Relaxed crystal structures

CuTi2O5 (C2/c), relaxed in r2SCAN+U:
{"group": "C2/c", "cell": {"a": 13.84, "b": 4.784, "c": 5.262, "beta": 102.68}, "sites": [["Cu", "4d", 0.25, 0.25, 0.5], ["Ti", "8f", 0.0754, 0.7539, 0.5817], ["O", "4e", 0, 0.9415, 0.25], ["O", "8f", 0.0837, 0.584, 0.9178], ["O", "8f", 0.1947, 0.9133, 0.6594]]}

BaThTi2O6 (Pmc21), relaxed in r2SCAN+U:
{"group": "Pmc2_1", "cell": {"a": 7.992, "b": 5.675, "c": 5.722}, "sites": [["Th", "2a", 0, 0.7469, 0.04], ["Ba", "2b", 0.5, 0.7616, 0.9457], ["Ti", "4c", 0.249, 0.2469, -0.0189], ["O", "2a", 0, 0.8336, 0.4606], ["O", "2b", 0.5, 0.7057, 0.4686], ["O", "4c", 0.1877, 0.4625, 0.273], ["O", "4c", 0.2531, 0.0456, 0.6793]]}

BaCaTi2O5 (P4/mmm), relaxed in r2SCAN+U:
{"group": "P4/mmm", "cell": {"a": 3.943, "c": 7.442}, "sites": [["Ba", "1a", 0, 0, 0], ["Ca", "1b", 0, 0, 0.5], ["Ti", "2h", 0.5, 0.5, 0.2726], ["O", "1c", 0.5, 0.5, 0], ["O", "4i", 0, 0.5, 0.2911]]}

RaThTi2O6 (P21), relaxed in r2SCAN+U:
{"group": "P2_1", "cell": {"a": 5.687, "b": 5.767, "c": 8.117, "beta": 90.25}, "sites": [["Ra", "2a", 0.2445, 0, 0.0003], ["Th", "2a", 0.2514, 0.9288, 0.4973], ["Ti", "2a", 0.2443, 0.4788, 0.2579], ["Ti", "2a", 0.2448, 0.4791, 0.7484], ["O", "2a", 0.0311, 0.781, 0.7462], ["O", "2a", 0.0516, 0.7783, 0.2558], ["O", "2a", 0.1689, 0.5082, 0.5048], ["O", "2a", 0.2772, 0.4867, 0.9889], ["O", "2a", 0.4691, 0.1886, 0.6881], ["O", "2a", 0.4697, 0.1951, 0.3189]]}

SrThTi2O6 (Pmc21), relaxed in r2SCAN+U:
{"group": "Pmc2_1", "cell": {"a": 7.825, "b": 5.595, "c": 5.741}, "sites": [["Th", "2a", 0, 0.7405, 0.044], ["Sr", "2b", 0.5, 0.7653, 0.9297], ["Ti", "4c", 0.2548, 0.2468, 0.9811], ["O", "2a", 0, 0.8422, 0.4577], ["O", "2b", 0.5, 0.6761, 0.4858], ["O", "4c", 0.188, 0.4549, 0.278], ["O", "4c", 0.2714, 0.0535, 0.6737]]}

BaThTi2O6 (P-1), relaxed in r2SCAN+U:
{"group": "P-1", "cell": {"a": 5.733, "b": 5.776, "c": 7.875, "alpha": 89.89, "beta": 89.7, "gamma": 88.45}, "sites": [["Ba", "2i", 0.009, 0.4701, 0.2509], ["Th", "2i", 0.4951, 0.9556, 0.2504], ["Ti", "1a", 0, 0, 0], ["Ti", "1b", 0, 0, 0.5], ["Ti", "1e", 0.5, 0.5, 0], ["Ti", "1h", 0.5, 0.5, 0.5], ["O", "2i", 0.0977, 0.0119, 0.7568], ["O", "2i", 0.2276, 0.7434, 0.4631], ["O", "2i", 0.2433, 0.729, 0.0364], ["O", "2i", 0.3008, 0.195, 0.0468], ["O", "2i", 0.3059, 0.1976, 0.4546], ["O", "2i", 0.4411, 0.4571, 0.7432]]}

CuZnTi2O6 (Pc), relaxed in r2SCAN+U:
{"group": "Pc", "cell": {"a": 8.672, "b": 5.14, "c": 5.437, "beta": 122.28}, "sites": [["Ti", "2a", 0, 0.7553, 0], ["Ti", "2a", 0.498, 0.2506, 0.0168], ["Cu", "2a", 0.2926, 0.7486, 0.8865], ["Zn", "2a", 0.7845, 0.2502, 0.8461], ["O", "2a", 0.0464, 0.0757, 0.1914], ["O", "2a", 0.2404, 0.6364, 0.1825], ["O", "2a", 0.4176, 0.0795, 0.2246], ["O", "2a", 0.5421, 0.579, 0.1938], ["O", "2a", 0.7364, 0.121, 0.1967], ["O", "2a", 0.9158, 0.5562, 0.1919]]}

CuTi2O5 (Cc), relaxed in r2SCAN+U:
{"group": "Cc", "cell": {"a": 12.911, "b": 4.839, "c": 5.378, "beta": 102.67}, "sites": [["Cu", "4a", 0.048, 0.7544, 0.585], ["Ti", "4a", 0.9161, 0.7486, 0.9616], ["Ti", "4a", 0.2219, 0.2468, 0.5254], ["O", "4a", 0.9817, 0.9436, 0.262], ["O", "4a", 0.0788, 0.5986, 0.9508], ["O", "4a", 0.878, 0.5721, 0.6171], ["O", "4a", 0.1938, 0.9504, 0.7273], ["O", "4a", 0.7878, 0.9316, 0.873]]}
